Relaxed structures from a DFT study of these cases:
- a (111) superlattice of perovskite SrTiO3 and CaHfO3; 1 and 1 cation planes in turn, stress-free
- perovskite CaHfO3; stress-free

They can include metastable forms, forms that only their symmetry keeps from distorting, and reference structures, such as a clean host or a free molecule. Many lattices were held, and may come from another functional. Learned potentials proposed many of the starting structures, and made any amorphous part.

A crystal, started in the perovskite structure (CaHfSrTiO6), relaxed in PBEsol with the lattice free:
{"group": "Pc", "cell": {"a": 5.542, "b": 5.614, "c": 9.601, "beta": 125.05}, "sites": [["Ca", "2a", 0.5133, 0.2962, 0.0007], ["Hf", "2a", 0.2507, 0.2457, 0.2493], ["O", "2a", 0.0838, 0.2344, 0.9935], ["O", "2a", 0.4445, 0.2734, 0.5078], ["O", "2a", 0.51, 0.0496, 0.7956], ["O", "2a", 0.5722, 0.478, 0.288], ["O", "2a", 0.9046, 0.0354, 0.2058], ["O", "2a", 0.9851, 0.4672, 0.7146], ["Sr", "2a", 0.9954, 0.2254, 0.5001], ["Ti", "2a", 0.7516, 0.2485, 0.7505]]}

A crystal, started in the perovskite structure (CaHfSrTiO6), relaxed in r2SCAN+rVV10 with the lattice free:
{"group": "Pc", "cell": {"a": 5.552, "b": 5.613, "c": 9.62, "beta": 125.08}, "sites": [["Ca", "2a", 0.512, 0.2943, 0.0007], ["Hf", "2a", 0.2507, 0.2456, 0.2494], ["O", "2a", 0.0811, 0.2356, 0.9937], ["O", "2a", 0.4469, 0.2718, 0.5076], ["O", "2a", 0.509, 0.0492, 0.7943], ["O", "2a", 0.57, 0.4779, 0.2859], ["O", "2a", 0.9066, 0.0351, 0.2071], ["O", "2a", 0.9871, 0.4674, 0.7164], ["Sr", "2a", 0.9963, 0.2277, 0.5002], ["Ti", "2a", 0.7516, 0.2484, 0.7505]]}

A crystal, started in the perovskite structure (CaHfSrTiO6), relaxed in LDA with the lattice free:
{"group": "Pc", "cell": {"a": 5.488, "b": 5.568, "c": 9.508, "beta": 125.04}, "sites": [["Ca", "2a", 0.5142, 0.299, 0.0008], ["Hf", "2a", 0.2505, 0.2453, 0.2492], ["O", "2a", 0.0868, 0.2333, 0.9931], ["O", "2a", 0.4432, 0.2745, 0.508], ["O", "2a", 0.5102, 0.0515, 0.7973], ["O", "2a", 0.5741, 0.4775, 0.2891], ["O", "2a", 0.9009, 0.0369, 0.2041], ["O", "2a", 0.9845, 0.4666, 0.7134], ["Sr", "2a", 0.995, 0.2238, 0.5001], ["Ti", "2a", 0.7518, 0.2483, 0.7507]]}
